Relaxed structures from a DFT study of interstitial H in a stack of amorphous Al2O3 between Mo(110) electrodes

They can include metastable forms and reference structures, such as a clean host or a free molecule. Learned potentials proposed many of the starting structures, and made any amorphous part.

A periodic cell (Al66HMo80O99), relaxed in HSE06:
246
Lattice="10.3305 0 0 -0.961 10.8722 0 0.2817 -0.5914 27.2371" pbc="T T T"
Mo 5.824 7.636 0.011
Mo 3.229 8.224 0.047
Mo 8.321 9.561 0.038
Mo 1.266 0.737 0.069
Mo 8.952 1.406 0.098
Mo 3.649 2.814 0.112
Mo 8.75 4.203 0.065
Mo 6.099 4.969 0.132
Mo 0.832 6.153 0.107
Mo 8.556 6.865 0.107
Mo 5.463 10.537 0.075
Mo 7.044 8.653 2.15
Mo 7.792 0.511 2.204
Mo 5.117 1.192 2.209
Mo 2.507 1.833 2.178
Mo -0.117 2.522 2.219
Mo 7.537 3.177 2.223
Mo 4.902 3.901 2.188
Mo 2.283 4.549 2.213
Mo -0.329 5.183 2.208
Mo 7.316 5.949 2.225
Mo 4.646 6.612 2.227
Mo 2.014 7.238 2.192
Mo -0.619 7.934 2.221
Mo 4.389 9.344 2.171
Mo 1.782 9.982 2.174
Mo -0.838 10.656 2.22
Mo 3.942 0.152 4.407
Mo 1.319 0.789 4.444
Mo 8.986 1.486 4.438
Mo 6.349 2.182 4.415
Mo 3.697 2.853 4.438
Mo 1.071 3.497 4.394
Mo 8.753 4.212 4.433
Mo 6.106 4.891 4.434
Mo 3.467 5.554 4.415
Mo 0.831 6.24 4.412
Mo 8.505 6.938 4.384
Mo 5.85 7.63 4.422
Mo 3.217 8.307 4.429
Mo 0.604 8.958 4.425
Mo 8.258 9.658 4.443
Mo 5.621 10.333 4.411
Mo 5.171 1.135 6.638
Mo -0.111 2.523 6.645
Mo -0.343 5.2 6.562
Mo 7.293 5.896 6.614
Mo 4.689 6.637 6.616
Mo 2.034 7.263 6.65
Mo -0.591 7.95 6.623
Mo 7.05 8.662 6.622
Mo 4.414 9.321 6.64
Mo -0.846 10.678 6.628
Mo 7.805 0.502 6.668
Mo 2.516 1.845 6.672
Mo 7.59 3.217 6.653
Mo 4.935 3.862 6.69
Mo 2.288 4.584 6.651
Mo 1.788 9.972 6.675
Mo 8.567 6.881 8.605
Mo 3.401 5.454 8.734
Mo 5.803 7.575 8.72
Mo 3.924 0.135 8.812
Mo 9.185 1.488 8.776
Mo 3.763 2.794 8.801
Mo 8.824 4.245 8.835
Mo 3.226 8.163 8.818
Mo 0.554 9.018 8.756
Mo 1.392 0.739 8.892
Mo 6.286 2.128 8.934
Mo 0.977 3.652 8.854
Mo 6.015 4.942 8.86
Mo 0.7 6.305 8.91
Mo 8.281 9.644 8.932
Mo 5.671 10.417 8.882
O 7.232 3.739 9.964
O 2.728 4.038 10.215
O 9.83 3.084 10.272
O 1.35 7.716 10.347
O 4.429 7.771 10.697
O 4.029 -0.177 11.04
Al 7.851 0.58 10.998
O 1.209 1.035 11.027
Al 8.323 7.772 10.989
Al 4.488 9.54 11.091
Al 9.494 10.464 11.107
Al 4.989 1.458 11.164
O 5.56 4.984 11.194
Al 5.398 6.626 11.595
Al 6.953 3.995 11.726
O 8.017 2.242 11.92
Al 2.617 3.491 11.884
Al 2.571 0.363 11.965
O 3.463 1.995 11.993
Al 0.831 8.044 12.021
Al 9.599 3.261 12.144
O 6.994 7.283 12.052
O 8.553 4.747 12.176
O 0.506 9.754 12.17
O 9.08 -0.084 12.272
O 9.546 7.358 12.343
O 0.981 3.741 12.562
O 5.901 1.069 12.771
O 4.132 9.398 12.894
O 4.933 6.904 13.322
O 6.304 3.542 13.387
O 3.27 4.255 13.383
Al 8.99 5.962 13.354
O 1.915 7.584 13.389
Al 7.404 2.114 13.613
O 3.051 0.142 13.76
Al 4.863 0.083 13.773
Al 6.616 7.419 13.793
Al 3.624 7.98 13.754
Al 7.895 10.378 13.949
O 9.09 2.914 14.043
Al 1.614 4.593 14.123
Al 4.775 3.782 14.268
O 0.153 5.724 14.275
O 6.98 8.984 14.279
O 7.639 6.166 14.522
O 7.778 0.742 14.709
H 1.293 2.367 14.685
O 10.406 -0.264 14.86
Al 1.863 -0.309 14.983
Al 1.143 7.077 15.078
O 4.551 2.336 15.226
O 1.138 3.164 15.199
O 5.173 5.171 15.33
O 2.365 5.759 15.338
O 4.419 10.464 15.357
O 3.815 7.945 15.545
O 1.281 8.951 15.634
Al 9.517 3.31 15.736
Al 3.922 6.202 16.014
Al 6.977 -0.059 16.114
Al 6.814 5.385 16.125
O 2.047 1.049 16.159
O 7.885 3.868 16.27
Al 3.714 1.586 16.526
Al 9.915 -0.053 16.576
O 0.342 6.97 16.726
Al 3.691 9.426 16.685
O 7.484 9.913 16.709
O 9.828 1.734 16.898
O 6.727 6.913 17.021
O 0.269 4.091 17.144
O 6.806 1.252 17.307
Al 1.32 2.569 17.257
Al 0.748 8.556 17.395
O 4.249 0.229 17.501
Al 6.932 2.986 17.637
Al 6.769 8.519 17.64
O 5.252 9.531 17.583
O -0.251 10.003 17.592
O 5.947 4.407 17.663
O 3.996 6.225 17.719
O 3.067 2.754 17.756
Al 0.383 5.656 17.915
O 2.554 8.673 17.997
Al 5.714 0.335 18.641
Al 9.442 1.87 18.717
O 8.252 3.138 18.881
Al 5.257 5.509 18.866
O 1.707 6.165 18.994
Al 3.21 7.181 18.996
O 0.782 2.292 19.108
O 9.351 0.215 19.186
O 5.514 2.138 19.249
O 9.515 5.831 19.168
O 0.315 8.388 19.196
Al 3.931 2.91 19.313
O 7.342 8.543 19.323
Al -0.575 9.91 19.463
Al 2.183 9.646 19.595
Al 8.344 4.709 19.739
O 4.923 7.14 19.736
O 3.909 4.586 19.836
O 3.74 10.291 19.915
O 1.863 -0.084 20.021
O 6.66 5.176 20.049
O 6.915 0.29 20.051
Al 0.793 7.003 20.325
Al 7.374 10.111 20.389
O 2.363 8.149 20.537
Al 1.533 1.576 20.567
Al 6.402 7.616 20.63
O 3.195 2.105 20.732
Al 6.474 1.863 20.914
O 9.024 9.821 21.168
O 8.098 2.066 21.445
O 9.078 4.573 21.389
Al 3.21 5.021 21.442
Al 4.699 10.082 21.402
O 6.24 9.172 21.451
O 5.588 3.285 21.617
O -0.371 7.443 21.634
O 1.91 6.147 21.663
Al 6.144 4.971 21.914
O 7.244 6.591 21.89
O 0.536 2.023 21.997
O 4.59 5.856 22.14
O 5.394 0.849 22.168
Al 9.313 2.976 22.167
Al 8.937 6.158 22.169
Al 4.169 2.429 22.3
Al 2.622 7.72 22.375
O 3.879 8.963 22.502
O 2.917 3.745 22.617
Al -0.464 9.059 22.62
O 1.356 -0.285 23.468
O 1.214 8.311 23.488
Al 0.66 1.316 23.716
O 8.378 8.884 23.672
O 9.237 3.498 23.84
O 6.135 4.704 23.753
O 8.877 6.155 23.911
Al 4.78 5.974 23.966
O 5.861 7.402 24.024
O 5.749 10.226 23.998
Al 5.488 0.705 24.131
O 9.265 0.962 24.072
O 4.384 2.169 24.051
O 3.322 7.144 24.071
Al 7.599 7.349 24.247
Al 4.604 8.772 24.218
Al 2.355 3.954 24.332
Al 7.474 10.293 24.288
O 1.147 5.319 24.47
O 6.717 1.958 24.75
O 1.464 2.493 24.741
O 3.313 10.233 24.719
Al 1.503 9.81 24.755
Al 5.476 3.423 24.897
O 3.895 4.678 24.936
Al 9.727 4.892 24.94
Al 1.686 7.027 24.929
Al 8.454 2.365 25.032
O 7.764 7.457 26.02
O 4.962 8.446 26.047
O 7.52 10.158 26.041
Mo 4.169 -0.346 27.132
Mo 1.287 2.824 27.112
Mo 3.775 5.002 27.15
Mo 6.577 1.693 27.211
Mo 0.89 8.413 27.182

A periodic cell (Al66HMo80O99), relaxed in HSE06:
246
Lattice="10.3305 0 0 -0.961 10.8722 0 0.2817 -0.5914 27.2371" pbc="T T T"
Mo 5.819 7.596 0.006
Mo 3.216 8.178 0.042
Mo 8.318 9.504 0.035
Mo 1.254 0.686 0.081
Mo 8.95 1.374 0.087
Mo 3.635 2.768 0.114
Mo 8.742 4.161 0.082
Mo 6.098 4.928 0.136
Mo 0.832 6.101 0.1
Mo 8.54 6.821 0.103
Mo 5.452 10.5 0.08
Mo 7.032 8.605 2.141
Mo 7.777 0.468 2.2
Mo 5.104 1.149 2.21
Mo 2.494 1.789 2.176
Mo -0.137 2.473 2.221
Mo 7.527 3.134 2.218
Mo 4.893 3.856 2.186
Mo 2.27 4.499 2.212
Mo -0.339 5.138 2.203
Mo 7.306 5.903 2.224
Mo 4.635 6.567 2.224
Mo 2.006 7.191 2.186
Mo -0.627 7.886 2.217
Mo 4.376 9.302 2.165
Mo 1.77 9.936 2.176
Mo -0.852 10.612 2.216
Mo 3.929 0.104 4.398
Mo 1.3 0.744 4.439
Mo 8.969 1.44 4.429
Mo 6.337 2.131 4.413
Mo 3.683 2.802 4.433
Mo 1.056 3.452 4.388
Mo 8.741 4.163 4.433
Mo 6.092 4.84 4.425
Mo 3.454 5.505 4.406
Mo 0.817 6.192 4.406
Mo 8.488 6.89 4.375
Mo 5.836 7.583 4.411
Mo 3.204 8.259 4.425
Mo 0.588 8.907 4.412
Mo 8.243 9.608 4.435
Mo 5.607 10.284 4.401
Mo 5.163 1.081 6.623
Mo 7.575 3.173 6.642
Mo 2.275 4.531 6.638
Mo -0.357 5.154 6.558
Mo 7.281 5.854 6.606
Mo 4.677 6.586 6.606
Mo 2.015 7.211 6.631
Mo -0.613 7.9 6.615
Mo 7.031 8.618 6.61
Mo 4.4 9.268 6.628
Mo -0.87 10.629 6.597
Mo 7.798 0.454 6.67
Mo 2.502 1.793 6.655
Mo -0.123 2.468 6.659
Mo 4.925 3.816 6.673
Mo 1.767 9.925 6.656
Mo 8.537 6.833 8.596
Mo 3.392 5.403 8.718
Mo 5.782 7.523 8.714
Mo 0.513 8.967 8.72
Mo 3.895 0.062 8.803
Mo 9.154 1.405 8.773
Mo 3.764 2.74 8.775
Mo 0.97 3.632 8.844
Mo 8.806 4.205 8.826
Mo 3.187 8.093 8.788
Mo 1.369 0.68 8.891
Mo 6.269 2.068 8.912
Mo 6.009 4.894 8.856
Mo 0.69 6.245 8.888
Mo 8.256 9.592 8.921
Mo 5.668 10.396 8.892
O 7.211 3.654 9.947
O 2.759 3.971 10.177
O 9.842 3.076 10.261
O 1.325 7.701 10.299
O 4.393 7.66 10.607
O 1.244 0.954 10.88
Al 8.271 7.79 10.993
Al 4.372 9.452 11.008
O 2.935 10.616 11.006
Al 4.854 1.348 11.071
Al 9.432 10.474 11.144
O 5.58 4.963 11.153
Al 7.584 0.651 11.278
Al 5.354 6.588 11.614
Al 6.963 3.966 11.715
Al 2.679 3.511 11.886
O 3.466 1.977 12
O 8.05 2.328 11.998
O 6.911 7.351 12.018
Al 0.795 8.038 11.983
Al 9.671 3.408 12.1
O 8.523 4.839 12.068
Al 2.472 0.407 12.167
O 0.43 9.724 12.164
O 9.004 -0.059 12.267
O 9.516 7.342 12.307
O 6.005 0.81 12.436
O 1.048 3.974 12.451
O 4.256 9.214 12.787
Al 8.926 5.993 13.331
O 4.884 6.837 13.32
O 1.852 7.524 13.325
H 1.383 1.007 13.375
O 6.329 3.521 13.396
O 3.37 4.272 13.35
O 3.355 -0.141 13.726
Al 5.097 -0.113 13.665
Al 3.551 7.92 13.734
Al 7.689 2.419 13.786
Al 6.538 7.517 13.769
O 9.227 3.248 13.957
Al 7.898 10.447 13.985
Al 1.735 4.594 14.1
O 6.912 9.086 14.233
Al 4.826 3.828 14.315
O -0.008 5.678 14.443
O 7.58 6.258 14.451
Al 1.832 -0.143 14.688
O 7.836 0.919 14.686
O 10.359 -0.308 14.897
Al 1.081 7.144 15.101
O 1.161 3.357 15.158
O 2.393 5.882 15.236
O 4.624 2.439 15.302
O 5.195 5.242 15.349
O 4.6 10.496 15.313
Al 9.787 4.033 15.492
O 3.832 8.017 15.517
O 1.163 8.974 15.534
O 2.108 1.06 15.984
Al 3.932 6.273 16.011
Al 7.051 0.124 16.137
O 8.027 4.086 16.122
Al 6.838 5.54 16.112
Al 3.711 1.601 16.481
Al 10.028 0.004 16.607
Al 3.777 9.504 16.655
O 7.517 10.065 16.722
Al 1.322 2.631 16.774
O 0.4 6.996 16.798
O 6.78 7.092 16.926
O 10.08 1.71 17.081
O 0.272 4.2 17.172
O 6.823 1.425 17.299
Al 0.805 8.63 17.343
O 4.295 0.265 17.431
Al 7.172 3.143 17.469
O 6.134 4.529 17.644
Al 6.814 8.656 17.63
O 5.288 9.63 17.629
O 2.932 2.702 17.729
O 4.038 6.227 17.716
O -0.226 10.009 17.659
Al 0.454 5.696 18.003
O 2.599 8.707 17.961
Al 5.68 0.403 18.65
Al 9.596 1.964 18.795
O 8.32 3.204 18.839
Al 5.278 5.463 18.895
O 1.787 6.2 19.044
Al 3.268 7.233 18.981
O 9.373 0.286 19.26
O 5.378 2.109 19.332
Al 3.781 2.85 19.305
O 9.605 5.903 19.298
O 0.431 8.473 19.259
O 7.375 8.606 19.328
Al -0.568 9.961 19.498
O 0.62 2.573 19.636
Al 2.118 9.631 19.622
O 4.976 7.121 19.738
O 3.916 4.543 19.829
Al 8.41 4.717 19.765
O 3.69 10.304 19.903
O 1.849 -0.03 20.1
O 6.88 0.318 20.064
O 6.701 5.151 20.093
Al 0.815 7.017 20.344
Al 7.375 10.187 20.402
Al 6.438 7.666 20.619
O 2.434 8.145 20.566
Al 1.48 1.6 20.751
O 3.157 2.111 20.82
Al 6.446 1.898 20.902
O 9.012 9.842 21.217
O 9.08 4.577 21.442
Al 3.199 5.016 21.422
Al 4.674 10.103 21.367
O 8.066 2.074 21.498
O 6.23 9.21 21.453
O 5.591 3.295 21.684
O 1.909 6.151 21.708
O -0.344 7.478 21.672
Al 6.159 4.978 21.913
O 7.259 6.636 21.918
O 4.587 5.85 22.14
O 5.373 0.846 22.202
O 0.539 1.996 22.231
Al 9.334 2.96 22.171
Al 8.958 6.179 22.162
Al 4.157 2.437 22.308
Al 2.65 7.723 22.369
O 3.884 8.988 22.531
O 2.914 3.772 22.649
Al -0.486 9.076 22.636
O 1.236 8.311 23.528
O 1.326 -0.299 23.568
O 8.368 8.875 23.704
O 6.134 4.722 23.788
Al 0.637 1.3 23.873
O 9.21 3.48 23.873
O 8.891 6.154 23.912
Al 4.77 5.971 23.952
O 5.848 7.401 24.037
Al 5.462 0.7 24.104
O 4.346 2.168 24.076
O 3.327 7.138 24.09
O 5.733 10.226 24.055
O 9.239 0.939 24.203
Al 7.585 7.324 24.213
Al 4.604 8.767 24.221
Al 2.355 3.953 24.336
Al 7.454 10.265 24.319
O 1.138 5.303 24.52
O 6.669 1.952 24.789
Al 1.504 9.781 24.766
O 3.302 10.233 24.769
O 1.472 2.511 24.866
Al 5.443 3.424 24.887
Al 9.703 4.882 24.929
Al 1.679 7.019 24.904
Al 8.401 2.366 25.039
O 3.886 4.68 24.96
O 7.749 7.409 26.012
O 4.95 8.413 26.064
O 7.5 10.103 26.076
Mo 4.158 -0.385 27.124
Mo 1.29 2.785 27.089
Mo 6.57 1.65 27.215
Mo 3.778 4.965 27.151
Mo 0.88 8.364 27.199

A periodic cell (Al66HMo80O99), relaxed in HSE06:
246
Lattice="10.3305 0 0 -0.961 10.8722 0 0.2817 -0.5914 27.2371" pbc="T T T"
Mo 3.219 8.17 0.031
Mo 8.324 9.501 0.006
Mo 1.262 0.689 0.071
Mo 8.956 1.383 0.079
Mo 3.644 2.77 0.111
Mo 8.748 4.165 0.063
Mo 6.118 4.942 0.134
Mo 0.837 6.106 0.087
Mo 8.544 6.835 0.079
Mo 5.464 10.516 0.072
Mo 7.038 8.611 2.128
Mo 7.784 0.476 2.194
Mo 5.109 1.155 2.206
Mo 2.499 1.795 2.17
Mo -0.134 2.482 2.211
Mo 7.532 3.143 2.214
Mo 4.897 3.861 2.183
Mo 2.273 4.509 2.208
Mo -0.338 5.148 2.193
Mo 7.309 5.91 2.213
Mo 4.641 6.576 2.218
Mo 2.011 7.2 2.181
Mo -0.625 7.893 2.204
Mo 4.383 9.311 2.156
Mo 1.775 9.941 2.166
Mo -0.848 10.621 2.206
Mo 3.932 0.112 4.395
Mo 1.299 0.753 4.433
Mo 8.968 1.448 4.429
Mo 6.339 2.14 4.41
Mo 3.685 2.812 4.43
Mo 1.053 3.461 4.384
Mo 8.742 4.171 4.429
Mo 6.095 4.849 4.425
Mo 3.456 5.512 4.403
Mo 0.815 6.203 4.403
Mo 8.489 6.898 4.372
Mo 5.837 7.589 4.404
Mo 3.207 8.264 4.422
Mo 0.587 8.918 4.408
Mo 8.242 9.614 4.43
Mo 5.609 10.29 4.398
Mo 5.163 1.087 6.624
Mo 2.268 4.542 6.632
Mo -0.36 5.165 6.56
Mo 7.284 5.862 6.607
Mo 4.68 6.593 6.61
Mo 2.011 7.223 6.629
Mo -0.614 7.905 6.612
Mo 7.033 8.627 6.611
Mo 4.403 9.273 6.629
Mo 1.769 9.933 6.649
Mo -0.872 10.64 6.6
Mo 7.791 0.459 6.672
Mo 2.495 1.802 6.651
Mo -0.134 2.482 6.661
Mo 7.566 3.18 6.654
Mo 4.928 3.823 6.676
Mo 8.526 6.833 8.602
Mo 3.385 5.431 8.699
Mo 5.784 7.525 8.731
Mo 0.51 8.976 8.719
Mo 3.893 0.079 8.792
Mo 9.132 1.407 8.796
Mo 3.764 2.751 8.761
Mo 0.939 3.628 8.838
Mo 8.784 4.199 8.85
Mo 3.183 8.107 8.796
Mo 1.347 0.675 8.864
Mo 6.284 2.084 8.944
Mo 6.012 4.9 8.895
Mo 0.676 6.261 8.899
Mo 8.254 9.6 8.916
Mo 5.665 10.407 8.902
O 7.214 3.669 10.003
O 2.751 4.008 10.126
O 9.806 3.049 10.272
O 1.296 7.77 10.323
O 4.411 7.666 10.624
O 1.164 0.924 10.895
O 3.846 -0.199 11.001
Al 8.245 7.813 10.994
Al 4.336 9.468 11.007
Al 4.798 1.417 11.073
O 5.589 4.947 11.196
Al 9.339 10.468 11.161
Al 7.528 0.791 11.383
Al 5.378 6.585 11.626
Al 2.627 3.628 11.812
Al 6.962 3.917 11.812
Al 2.444 0.408 12.024
Al 0.772 8.075 12.013
O 3.366 2.056 12.093
O 8.027 2.376 12.143
O 6.922 7.352 12.052
Al 9.625 3.344 12.197
O 8.521 4.794 12.206
O 8.93 -0.042 12.271
O 9.483 7.395 12.293
O 5.91 0.815 12.408
O 0.999 3.969 12.394
O 0.394 9.792 12.386
O 4.149 9.231 12.789
H 1.342 1.274 13.311
O 3.318 4.399 13.256
O 4.914 6.828 13.341
O 1.899 7.574 13.279
Al 8.962 6.017 13.368
O 6.244 3.507 13.46
Al 5.062 -0.107 13.653
O 3.276 0.07 13.655
Al 3.572 7.88 13.744
Al 6.56 7.489 13.816
Al 1.635 4.743 14.027
Al 7.774 10.487 13.981
O 9.389 3.104 14.155
O 0.151 5.826 14.217
O 6.803 9.104 14.232
Al 2.53 1.912 14.317
Al 7.666 2.691 14.322
Al 4.725 3.894 14.277
O 7.592 6.214 14.492
Al 0.785 10.346 14.582
O 7.746 0.926 14.737
O 9.343 10.513 14.806
O 1.527 3.249 14.951
O 4.101 2.405 15.068
Al 1.063 7.101 15.102
O 2.388 5.899 15.253
O 4.494 10.523 15.307
O 5.092 5.194 15.399
O 3.829 8.016 15.521
O 1.178 8.883 15.483
O 2.155 0.83 15.717
Al -0.061 3.142 15.755
O 7.396 3.615 15.894
Al 7.001 0.021 16.15
Al 6.752 5.402 16.12
Al 3.891 6.285 16.061
Al 9.985 -0.002 16.54
Al 3.467 1.583 16.668
Al 3.73 9.497 16.656
O 7.514 9.982 16.687
O 9.853 1.731 16.832
O 0.342 7.023 16.768
O 6.729 7.014 16.887
O -0.053 4.315 16.992
O 6.705 1.291 17.33
Al 0.77 8.615 17.358
O 4.222 0.227 17.47
Al 6.944 3.016 17.573
Al 6.791 8.579 17.598
O 5.271 9.583 17.567
O -0.163 10.089 17.556
O 6.152 4.572 17.747
O 4.036 6.271 17.753
O 3.208 2.753 17.852
Al 0.39 5.662 17.907
O 2.564 8.707 17.944
Al 9.641 2.042 18.617
Al 5.68 0.4 18.651
O 8.27 3.204 18.791
Al 5.274 5.557 18.931
O 1.736 6.219 18.97
Al 3.219 7.246 19
O 9.385 0.327 19.131
O 0.361 8.511 19.198
O 9.612 5.917 19.286
O 7.359 8.57 19.294
O 5.549 2.171 19.354
Al 3.943 2.912 19.363
Al -0.539 10.055 19.417
O 0.541 2.624 19.648
Al 2.142 9.693 19.571
Al 8.396 4.736 19.706
O 4.929 7.188 19.778
O 3.99 4.606 19.892
O 3.717 10.318 19.904
O 1.88 0.042 20.012
O 6.902 0.285 20.065
O 6.737 5.346 20.131
Al 0.746 7.028 20.253
Al 7.408 10.173 20.334
O 2.366 8.192 20.526
Al 6.46 7.624 20.627
Al 1.529 1.679 20.674
O 3.228 2.14 20.821
Al 6.527 1.878 20.932
O 9.046 9.886 21.139
O 9.043 4.57 21.406
Al 3.237 5.054 21.449
O 6.288 9.19 21.444
Al 4.734 10.094 21.351
O 8.129 2.003 21.544
O -0.352 7.484 21.635
O 5.678 3.311 21.701
O 1.933 6.177 21.67
Al 6.202 5.004 21.964
Al 9.399 2.955 22.103
O 7.292 6.667 22.055
O 5.418 0.851 22.195
O 0.617 2.021 22.202
O 4.63 5.864 22.177
Al 9.001 6.159 22.162
Al 4.213 2.462 22.306
Al 2.63 7.753 22.326
O 3.9 8.985 22.499
Al -0.493 9.097 22.576
O 2.963 3.794 22.658
O 1.339 -0.297 23.534
O 1.237 8.313 23.504
O 8.382 8.884 23.662
Al 0.667 1.31 23.831
O 9.266 3.474 23.827
O 6.161 4.74 23.834
O 8.957 6.156 23.915
Al 4.775 5.986 23.982
O 5.745 10.224 24.047
Al 5.488 0.703 24.089
O 4.38 2.176 24.073
O 3.328 7.154 24.087
Al 7.588 7.305 24.118
O 5.84 7.416 24.074
O 9.277 0.933 24.197
Al 4.599 8.773 24.205
Al 2.383 3.946 24.337
Al 7.471 10.264 24.297
O 1.17 5.296 24.52
Al 1.508 9.783 24.732
O 3.305 10.241 24.745
O 6.7 1.951 24.791
O 1.499 2.501 24.862
Al 5.47 3.424 24.898
Al 9.736 4.864 24.91
Al 1.678 7.026 24.875
Al 8.439 2.371 24.994
O 3.903 4.681 24.98
O 7.76 7.411 25.967
O 4.932 8.444 26.071
O 7.51 10.115 26.061
Mo 4.167 -0.38 27.112
Mo 1.298 2.792 27.083
Mo 6.582 1.662 27.204
Mo 3.783 4.981 27.152
Mo 6.117 7.02 27.218
Mo 0.883 8.371 27.186
